Relaxed structures from a DFT study of O at the Σ7 (111) twist grain boundary in fcc Cu

They can include metastable forms and reference structures, such as a clean host or a free molecule. Learned potentials proposed many of the starting structures, and made any amorphous part.

A periodic cell (Cu272O), relaxed in r2SCAN with the first 42 atoms held:
273
Lattice="10.0342 5.7932 0 -10.0342 5.7932 0 0.9193 1.8469 27.0566" pbc="T T T"
Cu -2.649 2.04 0.041
Cu -4.966 2.892 0.038
Cu 1.723 2.892 0.038
Cu -0.711 3.716 0.015
Cu 5.978 3.716 0.015
Cu -7.898 6.226 0.034
Cu -1.209 6.226 0.034
Cu 5.481 6.226 0.034
Cu -5.994 7.833 0.041
Cu 0.696 7.833 0.041
Cu -1.621 8.685 0.038
Cu 2.634 9.509 0.015
Cu -0.296 1.278 0.087
Cu -3.052 4.601 0.088
Cu 3.637 4.601 0.088
Cu -5.489 5.315 0.107
Cu 1.201 5.315 0.107
Cu 7.89 5.315 0.107
Cu -3.64 7.071 0.087
Cu 3.049 7.071 0.087
Cu 0.293 10.394 0.088
Cu 1.228 2.668 24.914
Cu -2.705 5.989 24.91
Cu 3.984 5.988 24.91
Cu -4.551 7.746 24.891
Cu 2.138 7.746 24.891
Cu 8.828 7.746 24.891
Cu -2.117 8.461 24.914
Cu 4.572 8.461 24.914
Cu 0.64 11.782 24.91
Cu 3.565 3.552 24.982
Cu -0.69 4.374 24.962
Cu -5.063 5.232 24.956
Cu 1.626 5.232 24.956
Cu -6.964 6.836 24.963
Cu -0.274 6.836 24.963
Cu 6.415 6.836 24.963
Cu 0.22 9.345 24.982
Cu 6.91 9.345 24.982
Cu -4.034 10.167 24.962
Cu 2.655 10.167 24.962
Cu -1.718 11.024 24.956
Cu 2.631 1.768 2.125
Cu 0.25 2.613 2.116
Cu -2.139 3.417 2.11
Cu 4.548 3.416 2.11
Cu -4.523 4.248 2.135
Cu 2.167 4.247 2.137
Cu -6.941 5.08 2.119
Cu -0.25 5.079 2.118
Cu 6.438 5.079 2.115
Cu -9.317 5.925 2.136
Cu -2.627 5.924 2.134
Cu 4.062 5.925 2.132
Cu -5.023 6.731 2.137
Cu 1.667 6.734 2.135
Cu 8.357 6.733 2.136
Cu -0.714 7.563 2.122
Cu 5.977 7.562 2.121
Cu -3.097 8.407 2.115
Cu 3.593 8.408 2.113
Cu 1.205 9.212 2.112
Cu -1.178 10.042 2.136
Cu 1.196 1.48 4.196
Cu -1.189 2.303 4.188
Cu -3.577 3.128 4.185
Cu 3.111 3.126 4.191
Cu -5.972 3.962 4.188
Cu 0.72 3.96 4.191
Cu -1.671 4.782 4.185
Cu 5.014 4.783 4.181
Cu -4.061 5.612 4.197
Cu 2.63 5.614 4.192
Cu 9.318 5.614 4.198
Cu -6.454 6.438 4.195
Cu 0.238 6.441 4.188
Cu 6.927 6.438 4.185
Cu -2.151 7.273 4.189
Cu 4.541 7.275 4.183
Cu -4.538 8.095 4.188
Cu 2.154 8.1 4.185
Cu -0.234 8.923 4.189
Cu -2.628 9.755 4.185
Cu 1.67 10.581 4.189
Cu 3.58 4.49 6.25
Cu -1.197 6.145 6.246
Cu 5.49 6.146 6.243
Cu 3.104 6.978 6.247
Cu 7.405 7.799 6.248
Cu -1.679 8.63 6.249
Cu 5.016 8.63 6.247
Cu -4.068 9.457 6.248
Cu -0.239 1.18 6.264
Cu 1.672 2.833 6.265
Cu -0.713 3.66 6.258
Cu -3.105 4.487 6.25
Cu -5.5 5.319 6.262
Cu 1.193 5.32 6.251
Cu 7.879 5.319 6.252
Cu -7.889 6.147 6.267
Cu -3.591 6.973 6.258
Cu -5.979 7.797 6.264
Cu 0.715 7.806 6.254
Cu 2.624 9.463 6.255
Cu 0.236 10.287 6.259
Cu 0.239 2.532 8.342
Cu -2.151 3.36 8.317
Cu 4.526 3.367 8.316
Cu -4.54 4.192 8.31
Cu 2.144 4.195 8.316
Cu -6.936 5.031 8.337
Cu -0.239 5.021 8.315
Cu 6.442 5.026 8.31
Cu -2.633 5.849 8.308
Cu 4.053 5.853 8.305
Cu -5.032 6.677 8.338
Cu 1.668 6.682 8.311
Cu 8.356 6.679 8.318
Cu -0.727 7.503 8.309
Cu 5.966 7.505 8.309
Cu -3.124 8.337 8.315
Cu 3.575 8.34 8.306
Cu 1.186 9.169 8.325
Cu -1.207 9.986 8.311
Cu 0.713 11.645 8.34
Cu -7.416 7.499 8.351
Cu -1.192 2.241 10.404
Cu -3.59 3.061 10.379
Cu 3.085 3.067 10.39
Cu 0.719 3.897 10.391
Cu -1.669 4.724 10.362
Cu 5.01 4.731 10.361
Cu -4.061 5.547 10.367
Cu 2.623 5.549 10.369
Cu 0.244 6.386 10.375
Cu 6.933 6.392 10.373
Cu -2.179 7.221 10.364
Cu 4.518 7.223 10.359
Cu -4.568 8.044 10.399
Cu 2.135 8.04 10.371
Cu -0.262 8.851 10.37
Cu -2.642 9.702 10.375
Cu 4.066 9.703 10.364
Cu 1.677 10.538 10.417
Cu -0.728 11.335 10.37
Cu 1.198 1.39 10.454
Cu -6.478 6.379 10.452
Cu -3.055 4.4 12.421
Cu 3.619 4.393 12.421
Cu -5.477 5.276 12.438
Cu -1.21 6.145 12.372
Cu 5.484 6.148 12.37
Cu 9.763 6.834 12.446
Cu -3.644 6.876 12.43
Cu 3.062 6.862 12.428
Cu -4.042 9.436 12.446
Cu 2.668 9.392 12.386
Cu 0.265 10.17 12.393
Cu 1.606 2.752 12.483
Cu -0.684 3.631 12.456
Cu 1.205 5.268 12.461
Cu 7.887 5.279 12.459
Cu -6.026 7.764 12.481
Cu 0.701 7.77 12.463
Cu 7.396 7.777 12.473
Cu -1.746 8.582 12.456
Cu 4.965 8.589 12.452
Cu -7.917 6.098 13.13
Cu 1.588 9.118 14.531
Cu 4.073 9.915 14.539
Cu 0.284 1.748 14.623
Cu 2.667 2.509 14.616
Cu -1.743 3.329 14.595
Cu 0.705 4.149 14.584
Cu -3.628 5.038 14.624
Cu 3.065 5.056 14.622
Cu 1.206 6.645 14.584
Cu 7.878 6.646 14.593
Cu -5.438 6.67 14.563
Cu -3.042 7.508 14.627
Cu 3.622 7.509 14.634
Cu -0.688 8.274 14.595
Cu 5.99 8.278 14.601
Cu -5.073 9.123 14.595
Cu -2.65 9.924 14.572
Cu -0.323 10.869 14.571
Cu -1.202 5.759 14.684
Cu 5.487 5.762 14.681
O 2.369 10.929 14.978
Cu -6.455 5.548 16.64
Cu -1.197 9.674 16.641
Cu 1.166 10.514 16.645
Cu -0.262 3.06 16.668
Cu 2.139 3.873 16.666
Cu -2.176 4.693 16.695
Cu 4.519 4.695 16.697
Cu 0.243 5.526 16.683
Cu 6.933 5.524 16.681
Cu -4.07 6.372 16.675
Cu 2.619 6.357 16.686
Cu 9.307 6.38 16.665
Cu -8.376 7.221 16.679
Cu -1.673 7.187 16.691
Cu 5.016 7.179 16.692
Cu -5.976 8.014 16.674
Cu 0.716 8.01 16.667
Cu 7.388 8.009 16.681
Cu 3.101 8.804 16.7
Cu -3.592 8.855 16.669
Cu 5.47 9.664 16.661
Cu 1.178 2.765 18.743
Cu -3.126 3.585 18.745
Cu -0.731 4.415 18.745
Cu 5.963 4.413 18.745
Cu -5.038 5.247 18.717
Cu 1.664 5.238 18.746
Cu -2.642 6.072 18.745
Cu -6.94 6.895 18.727
Cu -0.249 6.896 18.745
Cu 6.44 6.893 18.749
Cu -4.547 7.732 18.741
Cu 2.134 7.721 18.748
Cu 8.823 7.729 18.741
Cu -2.158 8.559 18.733
Cu 4.528 8.552 18.747
Cu 0.232 9.387 18.715
Cu 2.615 10.207 18.721
Cu -1.68 11.037 18.735
Cu 0.706 11.864 18.724
Cu 3.57 3.583 18.75
Cu 4.05 6.065 18.755
Cu -1.692 3.296 20.812
Cu 0.704 4.126 20.81
Cu 3.092 4.95 20.819
Cu -3.604 4.954 20.803
Cu -1.211 5.775 20.81
Cu 5.48 5.773 20.813
Cu -5.513 6.61 20.8
Cu 1.175 6.609 20.809
Cu 7.867 6.609 20.807
Cu -3.119 7.437 20.802
Cu 3.567 7.434 20.806
Cu 10.257 7.433 20.797
Cu -7.424 8.26 20.808
Cu -0.731 8.268 20.8
Cu 5.952 8.262 20.813
Cu -5.032 9.087 20.811
Cu 1.656 9.091 20.803
Cu -2.637 9.922 20.806
Cu 4.047 9.923 20.801
Cu -0.249 10.745 20.802
Cu 2.135 11.569 20.799
Cu -0.245 3.014 22.861
Cu 2.138 3.843 22.888
Cu 4.529 4.647 22.886
Cu -2.164 4.65 22.882
Cu 0.22 5.493 22.876
Cu 6.911 5.493 22.876
Cu -4.087 6.324 22.86
Cu 2.601 6.323 22.864
Cu -8.382 7.131 22.862
Cu -1.691 7.134 22.862
Cu 4.996 7.131 22.867
Cu -6.006 7.974 22.879
Cu 0.684 7.976 22.878
Cu 7.372 7.976 22.88
Cu -3.587 8.808 22.861
Cu 3.1 8.809 22.86
Cu -1.204 9.638 22.885
Cu 5.482 9.639 22.885
Cu 1.184 10.443 22.879
Cu 3.565 11.287 22.872
Cu -0.742 12.115 22.86

A slab (Cu273O), relaxed in r2SCAN with the first 42 atoms held:
274
Lattice="10.0342 5.7932 0 -10.0342 5.7932 0 0 0 37.83" pbc="T T F"
Cu -1.196 1.985 16.758
Cu 1.238 2.7 16.771
Cu -3.12 3.577 16.845
Cu 3.57 3.576 16.845
Cu -7.377 4.401 16.824
Cu -0.688 4.401 16.824
Cu 6.002 4.401 16.824
Cu -5.055 5.263 16.818
Cu 1.634 5.263 16.818
Cu 8.324 5.262 16.818
Cu -9.389 6.02 16.764
Cu -2.7 6.02 16.764
Cu 3.989 6.02 16.764
Cu -6.956 6.858 16.823
Cu -0.267 6.858 16.823
Cu 6.422 6.858 16.823
Cu -4.541 7.778 16.758
Cu 2.148 7.778 16.758
Cu -2.107 8.493 16.771
Cu 4.583 8.493 16.771
Cu 0.225 9.37 16.845
Cu -6.488 5.548 18.933
Cu 0.201 5.548 18.933
Cu 6.891 5.547 18.933
Cu -1.233 1.346 19.019
Cu -3.642 2.269 18.954
Cu 3.047 2.269 18.954
Cu 0.613 3.101 19.006
Cu -1.733 3.868 18.957
Cu 4.956 3.868 18.957
Cu -4.057 4.72 18.957
Cu 2.633 4.72 18.957
Cu -8.827 6.426 19.011
Cu -2.138 6.426 19.011
Cu 4.552 6.426 19.011
Cu -4.577 7.139 19.019
Cu 2.112 7.139 19.019
Cu -0.297 8.062 18.954
Cu -2.732 8.894 19.006
Cu 3.957 8.894 19.006
Cu 1.612 9.661 18.957
Cu -0.712 10.513 18.957
Cu 0.216 1.64 6.51
Cu -4.084 2.468 6.51
Cu 2.605 2.468 6.511
Cu -1.695 3.296 6.511
Cu 4.994 3.296 6.51
Cu -5.995 4.124 6.51
Cu 0.694 4.124 6.511
Cu -3.606 4.951 6.51
Cu 3.083 4.951 6.51
Cu -7.906 5.778 6.511
Cu -1.217 5.778 6.511
Cu 5.472 5.779 6.51
Cu -5.518 6.606 6.51
Cu 1.172 6.606 6.511
Cu 7.861 6.606 6.51
Cu -3.128 7.434 6.509
Cu 3.561 7.434 6.509
Cu -0.74 8.262 6.51
Cu 1.65 9.089 6.51
Cu -2.651 9.917 6.51
Cu -0.262 10.744 6.51
Cu -0.74 0.535 8.552
Cu 1.649 1.363 8.552
Cu -2.652 2.19 8.554
Cu -0.262 3.018 8.553
Cu -4.562 3.846 8.553
Cu 2.128 3.846 8.554
Cu -2.173 4.673 8.554
Cu 4.516 4.673 8.553
Cu -6.473 5.501 8.554
Cu 0.216 5.501 8.554
Cu 6.905 5.501 8.554
Cu -4.084 6.328 8.552
Cu 2.605 6.328 8.552
Cu -1.696 7.156 8.552
Cu 4.994 7.156 8.552
Cu -5.996 7.984 8.554
Cu 0.693 7.984 8.553
Cu -3.607 8.811 8.552
Cu 3.083 8.811 8.552
Cu -1.217 9.639 8.553
Cu 1.172 10.466 8.553
Cu -1.216 1.913 10.608
Cu 1.174 2.741 10.608
Cu -3.127 3.568 10.612
Cu 3.563 3.568 10.612
Cu -7.427 4.394 10.61
Cu -0.737 4.394 10.611
Cu 5.952 4.394 10.61
Cu -5.037 5.224 10.61
Cu 1.652 5.224 10.61
Cu 8.342 5.224 10.61
Cu 4.041 6.05 10.608
Cu -9.338 6.05 10.608
Cu -2.648 6.05 10.608
Cu -6.951 6.878 10.611
Cu -0.261 6.878 10.611
Cu 6.428 6.878 10.611
Cu -4.561 7.706 10.608
Cu 2.129 7.706 10.608
Cu -2.171 8.534 10.608
Cu 4.519 8.534 10.608
Cu 0.218 9.361 10.612
Cu 0.221 1.641 12.666
Cu -4.082 2.471 12.677
Cu 2.608 2.471 12.677
Cu -1.691 3.294 12.676
Cu 4.999 3.293 12.675
Cu -5.986 4.127 12.672
Cu 0.704 4.127 12.672
Cu -3.599 4.952 12.676
Cu 3.091 4.952 12.677
Cu -7.903 5.775 12.673
Cu -1.213 5.775 12.673
Cu 5.476 5.775 12.673
Cu -5.517 6.61 12.672
Cu 1.173 6.61 12.672
Cu 7.861 6.61 12.673
Cu -3.124 7.435 12.666
Cu 3.565 7.435 12.666
Cu -0.737 8.264 12.677
Cu 1.654 9.087 12.676
Cu -2.642 9.921 12.672
Cu -0.254 10.745 12.676
Cu -0.742 0.544 14.724
Cu 1.656 1.352 14.726
Cu -2.657 2.195 14.746
Cu -0.24 3.027 14.724
Cu -4.546 3.859 14.748
Cu 2.143 3.859 14.749
Cu -2.158 4.661 14.746
Cu 4.531 4.661 14.746
Cu -6.466 5.505 14.738
Cu 0.223 5.504 14.738
Cu 6.912 5.505 14.738
Cu -4.086 6.338 14.723
Cu 2.603 6.338 14.724
Cu -1.689 7.145 14.727
Cu 5.001 7.145 14.726
Cu -6.002 7.988 14.746
Cu 0.687 7.988 14.746
Cu -3.584 8.821 14.724
Cu 3.105 8.82 14.724
Cu -1.201 9.652 14.748
Cu 1.187 10.454 14.746
Cu -3.145 3.61 21.041
Cu 3.543 3.611 21.04
Cu -5.528 4.453 21.032
Cu 1.161 4.452 21.032
Cu -7.915 5.257 21.03
Cu -1.227 5.256 21.03
Cu 5.463 5.257 21.03
Cu -6.029 6.92 21.034
Cu 0.661 6.92 21.034
Cu 7.351 6.92 21.035
Cu 0.2 9.403 21.04
Cu -2.184 10.247 21.03
Cu -0.266 0.296 21.055
Cu 1.631 1.971 21.053
Cu -0.767 2.777 21.053
Cu -3.611 6.088 21.053
Cu 3.077 6.089 21.056
Cu -1.714 7.765 21.052
Cu 4.975 7.765 21.053
Cu -4.111 8.572 21.052
Cu 2.579 8.57 21.054
Cu 0.198 1.675 23.116
Cu -2.197 2.5 23.108
Cu -4.581 3.335 23.11
Cu 2.108 3.335 23.11
Cu -6.966 4.156 23.104
Cu -0.28 4.157 23.102
Cu 6.412 4.159 23.104
Cu -2.667 4.982 23.107
Cu 4.025 4.984 23.108
Cu -5.059 5.816 23.106
Cu 1.629 5.815 23.107
Cu 8.32 5.815 23.107
Cu -7.45 6.64 23.106
Cu -0.761 6.639 23.102
Cu 5.928 6.639 23.107
Cu -3.148 7.468 23.112
Cu 3.542 7.468 23.117
Cu -5.539 8.295 23.106
Cu 1.15 8.293 23.108
Cu -1.236 9.129 23.105
Cu 0.681 10.775 23.106
Cu -1.241 1.396 25.174
Cu -3.629 2.223 25.178
Cu 3.064 2.225 25.173
Cu 0.67 3.053 25.174
Cu -1.718 3.876 25.172
Cu 4.976 3.88 25.173
Cu -4.105 4.706 25.176
Cu 2.586 4.709 25.172
Cu -6.493 5.531 25.17
Cu 0.193 5.532 25.169
Cu 6.885 5.535 25.174
Cu -8.882 6.356 25.174
Cu -2.194 6.36 25.17
Cu 4.497 6.361 25.18
Cu -4.583 7.191 25.173
Cu 2.108 7.187 25.178
Cu -0.283 8.015 25.169
Cu -2.67 8.845 25.17
Cu 4.019 8.842 25.18
Cu 1.633 9.667 25.172
Cu -0.757 10.498 25.171
Cu -0.289 0.288 27.233
Cu 1.626 1.943 27.224
Cu -0.772 2.769 27.244
Cu -3.156 3.597 27.247
Cu 3.541 3.606 27.242
Cu -5.543 4.422 27.246
Cu 1.15 4.428 27.232
Cu -7.926 5.245 27.242
Cu -1.244 5.252 27.235
Cu 5.449 5.255 27.247
Cu -3.632 6.081 27.236
Cu 3.063 6.082 27.247
Cu -6.019 6.905 27.231
Cu 0.67 6.907 27.234
Cu 7.356 6.911 27.246
Cu -1.72 7.735 27.232
Cu -4.107 8.566 27.236
Cu 2.584 8.561 27.248
Cu 0.195 9.388 27.235
Cu -2.196 10.219 27.234
Cu 4.97 7.736 27.253
Cu 0.197 1.664 29.28
Cu -2.211 2.487 29.329
Cu -4.586 3.31 29.324
Cu 2.106 3.312 29.279
Cu -6.964 4.131 29.329
Cu -0.276 4.146 29.283
Cu 6.402 4.142 29.293
Cu -2.67 4.97 29.294
Cu 4.023 4.986 29.328
Cu -5.063 5.795 29.291
Cu 1.631 5.801 29.291
Cu 8.313 5.802 29.291
Cu -7.456 6.628 29.28
Cu -0.761 6.627 29.29
Cu 5.923 6.631 29.324
Cu -3.15 7.453 29.291
Cu 3.545 7.456 29.325
Cu -5.543 8.274 29.283
Cu 1.149 8.286 29.294
Cu -1.242 9.11 29.29
Cu 0.666 10.771 29.282
Cu -1.211 1.379 31.326
Cu 3.057 2.205 31.328
Cu 0.679 3.038 31.329
Cu 4.971 3.836 31.327
Cu -1.69 3.88 31.327
Cu -4.088 4.741 31.32
Cu 2.566 4.671 31.325
Cu -6.506 5.548 31.326
Cu 0.191 5.518 31.335
Cu 6.915 5.482 31.32
Cu -8.887 6.355 31.329
Cu -2.186 6.355 31.336
Cu -4.584 7.182 31.336
Cu 2.056 7.169 31.32
Cu -0.293 8.008 31.336
Cu -2.671 8.822 31.336
Cu 1.602 9.676 31.327
Cu -0.756 10.486 31.334
Cu -3.544 2.228 31.436
Cu 4.467 6.266 31.438
Cu 3.96 8.898 31.438
O 4.973 7.728 32.489

A slab (Cu273O), relaxed in r2SCAN with the first 42 atoms held:
274
Lattice="10.0342 5.7932 0 -10.0342 5.7932 0 0 0 37.83" pbc="T T F"
Cu -1.196 1.985 16.758
Cu 1.238 2.7 16.771
Cu -3.12 3.577 16.845
Cu 3.57 3.576 16.845
Cu -7.377 4.401 16.824
Cu -0.688 4.401 16.824
Cu 6.002 4.401 16.824
Cu -5.055 5.263 16.818
Cu 1.634 5.263 16.818
Cu 8.324 5.262 16.818
Cu -9.389 6.02 16.764
Cu -2.7 6.02 16.764
Cu 3.989 6.02 16.764
Cu -6.956 6.858 16.823
Cu -0.267 6.858 16.823
Cu 6.422 6.858 16.823
Cu -4.541 7.778 16.758
Cu 2.148 7.778 16.758
Cu -2.107 8.493 16.771
Cu 4.583 8.493 16.771
Cu 0.225 9.37 16.845
Cu -6.488 5.548 18.933
Cu 0.201 5.548 18.933
Cu 6.891 5.547 18.933
Cu -1.233 1.346 19.019
Cu -3.642 2.269 18.954
Cu 3.047 2.269 18.954
Cu 0.613 3.101 19.006
Cu -1.733 3.868 18.957
Cu 4.956 3.868 18.957
Cu -4.057 4.72 18.957
Cu 2.633 4.72 18.957
Cu -8.827 6.426 19.011
Cu -2.138 6.426 19.011
Cu 4.552 6.426 19.011
Cu -4.577 7.139 19.019
Cu 2.112 7.139 19.019
Cu -0.297 8.062 18.954
Cu -2.732 8.894 19.006
Cu 3.957 8.894 19.006
Cu 1.612 9.661 18.957
Cu -0.712 10.513 18.957
Cu 0.217 1.64 6.51
Cu -4.083 2.468 6.51
Cu 2.606 2.468 6.511
Cu -1.694 3.296 6.51
Cu 4.995 3.296 6.51
Cu -5.994 4.124 6.511
Cu 0.695 4.123 6.511
Cu -3.605 4.951 6.51
Cu 3.084 4.951 6.51
Cu -7.905 5.778 6.511
Cu -1.216 5.778 6.511
Cu 5.474 5.778 6.511
Cu -5.517 6.606 6.511
Cu 1.173 6.606 6.511
Cu 7.862 6.606 6.51
Cu -3.128 7.434 6.509
Cu 3.562 7.434 6.51
Cu -0.739 8.261 6.511
Cu 1.651 9.089 6.511
Cu -2.65 9.917 6.51
Cu -0.261 10.744 6.51
Cu -0.739 0.535 8.552
Cu 1.65 1.363 8.553
Cu -2.651 2.19 8.553
Cu -0.261 3.018 8.552
Cu -4.561 3.846 8.554
Cu 2.128 3.846 8.554
Cu -2.172 4.672 8.553
Cu 4.517 4.672 8.554
Cu -6.473 5.501 8.554
Cu 0.217 5.501 8.554
Cu 6.906 5.5 8.554
Cu -4.083 6.328 8.552
Cu 2.606 6.328 8.552
Cu -1.695 7.156 8.552
Cu 4.995 7.156 8.552
Cu -5.995 7.983 8.553
Cu 0.694 7.984 8.554
Cu -3.606 8.811 8.552
Cu 3.084 8.811 8.553
Cu -1.216 9.639 8.553
Cu 1.172 10.466 8.554
Cu -1.215 1.912 10.608
Cu 1.174 2.741 10.608
Cu -3.126 3.568 10.612
Cu 3.563 3.567 10.612
Cu -7.426 4.394 10.611
Cu -0.736 4.394 10.611
Cu 5.953 4.394 10.611
Cu -5.036 5.224 10.61
Cu 1.653 5.224 10.61
Cu 8.343 5.224 10.611
Cu -9.337 6.05 10.609
Cu -2.648 6.05 10.608
Cu 4.042 6.05 10.608
Cu -6.95 6.878 10.611
Cu -0.261 6.878 10.611
Cu 6.429 6.878 10.611
Cu -4.56 7.706 10.608
Cu 2.13 7.705 10.608
Cu -2.17 8.534 10.608
Cu 4.519 8.534 10.609
Cu 0.218 9.361 10.612
Cu 0.221 1.641 12.667
Cu -4.081 2.471 12.676
Cu 2.608 2.471 12.676
Cu -1.69 3.293 12.675
Cu 4.999 3.293 12.676
Cu -5.986 4.127 12.673
Cu 0.704 4.127 12.673
Cu -3.598 4.952 12.677
Cu 3.091 4.952 12.676
Cu -7.902 5.775 12.673
Cu -1.213 5.775 12.673
Cu 5.477 5.775 12.673
Cu -5.517 6.61 12.673
Cu 1.173 6.609 12.672
Cu 7.862 6.61 12.672
Cu -3.123 7.434 12.666
Cu 3.566 7.435 12.667
Cu -0.737 8.264 12.677
Cu 1.655 9.087 12.675
Cu -2.641 9.92 12.673
Cu -0.253 10.745 12.676
Cu -0.741 0.544 14.724
Cu 1.656 1.352 14.726
Cu -2.657 2.195 14.746
Cu -0.239 3.027 14.724
Cu -4.546 3.859 14.748
Cu 2.144 3.859 14.748
Cu -2.158 4.66 14.746
Cu 4.532 4.661 14.746
Cu -6.466 5.504 14.738
Cu 0.223 5.505 14.738
Cu 6.913 5.505 14.738
Cu -4.086 6.337 14.724
Cu 2.603 6.337 14.724
Cu -1.689 7.145 14.726
Cu 5.001 7.145 14.726
Cu -6.002 7.988 14.746
Cu 0.688 7.988 14.745
Cu -3.584 8.82 14.724
Cu 3.105 8.82 14.724
Cu -1.201 9.653 14.748
Cu 1.187 10.454 14.745
Cu -3.147 3.614 21.04
Cu 3.544 3.613 21.041
Cu -5.529 4.456 21.032
Cu 1.161 4.455 21.03
Cu -7.917 5.259 21.03
Cu -1.227 5.259 21.031
Cu 5.462 5.259 21.031
Cu -6.029 6.923 21.035
Cu 0.66 6.922 21.035
Cu 7.349 6.923 21.033
Cu 0.199 9.405 21.041
Cu -2.184 10.249 21.031
Cu -0.268 0.298 21.054
Cu 1.63 1.974 21.052
Cu -0.768 2.781 21.052
Cu -3.612 6.092 21.056
Cu 3.077 6.091 21.055
Cu -1.716 7.767 21.054
Cu 4.974 7.768 21.053
Cu -4.111 8.573 21.054
Cu 2.577 8.573 21.053
Cu 0.195 1.68 23.112
Cu -2.197 2.506 23.106
Cu -4.582 3.341 23.11
Cu 2.108 3.34 23.106
Cu -6.97 4.162 23.102
Cu -0.279 4.162 23.104
Cu 6.41 4.162 23.105
Cu -2.667 4.99 23.109
Cu 4.024 4.987 23.109
Cu -5.061 5.821 23.107
Cu 1.629 5.82 23.104
Cu 8.317 5.821 23.105
Cu -7.453 6.643 23.105
Cu -0.764 6.644 23.105
Cu 5.927 6.645 23.103
Cu -3.15 7.473 23.119
Cu 3.54 7.473 23.113
Cu -5.541 8.298 23.109
Cu 1.146 8.297 23.109
Cu -1.24 9.133 23.108
Cu 0.677 10.781 23.106
Cu -1.241 1.404 25.172
Cu -3.629 2.232 25.171
Cu 3.06 2.228 25.17
Cu 0.673 3.057 25.172
Cu -1.716 3.886 25.171
Cu 4.974 3.881 25.176
Cu -4.105 4.717 25.177
Cu 2.584 4.712 25.171
Cu -6.497 5.54 25.169
Cu 0.193 5.54 25.168
Cu 6.883 5.54 25.169
Cu -8.887 6.366 25.172
Cu -2.196 6.369 25.183
Cu 4.496 6.368 25.172
Cu -4.584 7.195 25.183
Cu 2.103 7.194 25.172
Cu -0.289 8.023 25.176
Cu -2.674 8.85 25.182
Cu 4.015 8.853 25.172
Cu 1.625 9.677 25.171
Cu -0.764 10.506 25.17
Cu -0.291 0.295 27.235
Cu 1.624 1.949 27.235
Cu -0.766 2.781 27.235
Cu -3.15 3.611 27.24
Cu 3.535 3.599 27.239
Cu -5.543 4.439 27.238
Cu 1.144 4.436 27.233
Cu -7.932 5.261 27.233
Cu -1.243 5.263 27.239
Cu 5.449 5.258 27.238
Cu 3.06 6.087 27.232
Cu -6.022 6.915 27.239
Cu 0.662 6.915 27.238
Cu 7.355 6.916 27.233
Cu 4.968 7.749 27.232
Cu 2.574 8.57 27.232
Cu 0.182 9.402 27.239
Cu -2.202 10.228 27.239
Cu -3.631 6.09 27.258
Cu -1.723 7.746 27.257
Cu -4.111 8.571 27.257
Cu 0.19 1.671 29.296
Cu -2.201 2.493 29.288
Cu -4.586 3.332 29.287
Cu 2.097 3.331 29.288
Cu 6.414 4.147 29.318
Cu -6.975 4.151 29.283
Cu -0.287 4.151 29.29
Cu -2.668 4.991 29.32
Cu 4.016 4.977 29.287
Cu -5.065 5.824 29.318
Cu 1.625 5.813 29.283
Cu 8.316 5.812 29.289
Cu -7.458 6.638 29.289
Cu -0.778 6.63 29.318
Cu 5.92 6.638 29.283
Cu -3.154 7.465 29.329
Cu 3.535 7.464 29.282
Cu -5.539 8.281 29.319
Cu 1.14 8.291 29.287
Cu -1.255 9.123 29.319
Cu 0.674 10.777 29.288
Cu -1.239 1.404 31.338
Cu -3.631 2.219 31.331
Cu 3.034 2.22 31.326
Cu 0.675 3.042 31.337
Cu -1.706 3.857 31.327
Cu 4.939 3.916 31.326
Cu -4.127 4.659 31.326
Cu 2.578 4.706 31.33
Cu -6.524 5.523 31.323
Cu 0.213 5.514 31.323
Cu 6.886 5.56 31.323
Cu -8.896 6.359 31.337
Cu 4.491 6.369 31.328
Cu 2.111 7.184 31.328
Cu -0.239 8.023 31.326
Cu 4.006 8.838 31.328
Cu 1.627 9.672 31.331
Cu -0.754 10.521 31.326
Cu -2.652 8.917 31.45
Cu -2.147 6.302 31.452
Cu -4.663 7.171 31.451
O -3.154 7.465 32.523
